YAgO (P4/nmm)

YAgO was built from LaAuO (P4/nmm; itself a constructed crystal) by replacing Au by Ag, then replacing La by Y.

Method
The geometry is from r2SCAN (our DFT code, 500 eV cutoff) under symmetry constraints. Values from the hybrid HSE06 (our DFT code), PBEsol (our DFT code) and the machine-learned potential SevenNet-l3i5 follow a separate relaxation.

Computing times, on virtual CPUs of a shared AMD EPYC server
Method | k-points | One run
r2SCAN (our DFT code) | 9×9×5 | 40 s on 1 CPU
r2SCAN (VASP) | 9×9×5 | not given
PBEsol (our DFT code) | 9×9×5 | 26 s on 1 CPU
MS2 (VASP) | 9×9×5 | not given
HSE06 (our DFT code) | 9×9×5 | 41 s on 6 CPUs
SevenNet-l3i5 | n/a | under 1 s on 1 CPU
One run is the wall time to compute the 6-atom cell from scratch, at fixed geometry with those k-points, plus any analysis of its bands, orbitals and charges, which differs between methods.

HSE06 tends to make a metal's bands too wide and its moments too large, so a GGA is often nearer to measurement. The density of states is a broadened average over interpolated bands, and can be 20% or more from the value at the Fermi level itself.

Structure
The crystal is tetragonal, P4/nmm (No. 129, origin choice 1), with a = 3.841 Å, c = 7.486 Å. Its sites are O 2a (0, 0, 0); Y 2c (1/2, 0, 0.148); Ag 2c (0, 1/2, 0.439).

Properties
Property | r2SCAN | HSE06 | PBEsol | SevenNet-l3i5
Formation energy (eV/atom) | −2.199 | −2.130 | −2.072 | −1.941
Volume per atom (Å³) | 18.41 | 18.68 | 17.85 | 19.28
Bulk modulus (GPa) | n/a | 71 | 79 | 83
Density of states at E_F (states/eV per atom) | 0.12 | 0.13 | 0.14 | n/a
Shear modulus (GPa) | n/a | 29 | 31 | 18
Debye temperature from elasticity (K) | n/a | 270 | 275 | 215
Highest phonon at Γ (cm⁻¹) | 546 | 542 | 544 | 468

It has no band gap in r2SCAN. It has none in HSE06 either. r2SCAN-L in the program VASP has no result, as it failed a test of convergence.

Stability
At 0 K, r2SCAN finds no imaginary vibration at the zone centre.